Relaxed surfaces of TeY2Zn2 (R-3m)

Miller indices refer to the conventional cell with roughly a = 4.3 Å, c = 22.8 Å. A slab's termination, or an adsorbate's site, needn't be the most stable one. Unless it was free, the lattice is the bulk crystal's, which may come from another functional.

A (01-15) slab with C added as an adsorbate (1 C, 6 Te, 12 Y and 12 Zn atoms), relaxed in RPBE with the first 16 atoms held:
31
Lattice="8.6697 0 0 2.1674 9.9499 0 0 0 22.0259" pbc="T T F"
Zn 4.335 3.09 6.506
Zn 8.67 3.09 6.506
Te 4.335 7.477 6.548
Te 8.67 7.477 6.548
Y 2.167 5.226 6.804
Y 6.502 5.226 6.804
Zn 2.167 2.099 7.18
Zn 6.502 2.099 7.18
Y 2.167 9.658 7.322
Y 6.502 9.658 7.322
Zn 2.167 0.736 9.262
Zn 6.502 0.736 9.262
Y 4.335 2.945 9.675
Y 8.67 2.945 9.675
Te 2.167 5.229 9.763
Te 6.502 5.229 9.763
Y 8.662 7.571 9.89
Y 4.331 7.462 10.113
Zn 2.199 9.735 10.275
Zn 6.478 9.753 10.283
Y 6.579 0.892 12.186
Y 2.107 0.998 12.274
C 4.285 6.714 12.373
Zn 2.235 8.476 12.454
Zn 6.513 8.551 12.472
Y 2.444 5.413 12.723
Y 6.181 5.478 12.725
Te 8.63 3.18 12.939
Te 4.372 2.974 13.035
Zn 8.686 7.394 12.968
Zn 4.384 8.275 13.734

A (01-15) slab with O added as an adsorbate (1 O, 6 Te, 12 Y and 12 Zn atoms), relaxed in RPBE with the first 16 atoms held:
31
Lattice="8.6697 0 0 2.1674 9.9499 0 0 0 22.0259" pbc="T T F"
Zn 4.335 3.09 6.506
Zn 8.67 3.09 6.506
Te 4.335 7.477 6.548
Te 8.67 7.477 6.548
Y 2.167 5.226 6.804
Y 6.502 5.226 6.804
Zn 2.167 2.099 7.18
Zn 6.502 2.099 7.18
Y 2.167 9.658 7.322
Y 6.502 9.658 7.322
Zn 2.167 0.736 9.262
Zn 6.502 0.736 9.262
Y 4.335 2.945 9.675
Y 8.67 2.945 9.675
Te 2.167 5.229 9.763
Te 6.502 5.229 9.763
Y 4.342 7.538 9.778
Y 8.659 7.535 9.824
Zn 2.165 9.685 10.211
Zn 6.507 9.684 10.218
Y 2.056 0.669 12.235
Y 6.617 0.787 12.16
Zn 2.119 8.34 12.313
Zn 6.54 8.362 12.315
Y 2.487 5.278 12.84
Y 6.177 5.268 12.846
Te 4.315 2.658 12.862
Te 8.681 3.087 12.962
Zn 8.657 7.289 12.994
Zn 4.33 7.817 13.313
O 4.334 5.813 13.735

A (01-15) slab (6 Te, 12 Y and 12 Zn atoms), relaxed in RPBE with the first 16 atoms held:
30
Lattice="8.6697 0 0 2.1674 9.9499 0 0 0 22.0259" pbc="T T F"
Zn 4.335 3.09 6.506
Zn 8.67 3.09 6.506
Te 4.335 7.477 6.548
Te 8.67 7.477 6.548
Y 2.167 5.226 6.804
Y 6.502 5.226 6.804
Zn 2.167 2.099 7.18
Zn 6.502 2.099 7.18
Y 2.167 9.658 7.322
Y 6.502 9.658 7.322
Zn 2.167 0.736 9.262
Zn 6.502 0.736 9.262
Y 4.335 2.945 9.675
Y 8.67 2.945 9.675
Te 2.167 5.229 9.763
Te 6.502 5.229 9.763
Y 4.336 7.513 9.845
Y 8.669 7.516 9.853
Zn 2.166 9.725 10.262
Zn 6.5 9.721 10.259
Y 2.161 0.815 12.195
Y 6.5 0.795 12.198
Zn 2.174 8.36 12.345
Zn 6.496 8.361 12.343
Y 2.167 5.228 12.723
Y 6.507 5.231 12.723
Te 4.339 2.98 12.979
Te 8.664 2.987 12.979
Zn 4.334 7.37 13.034
Zn 8.669 7.389 13.011
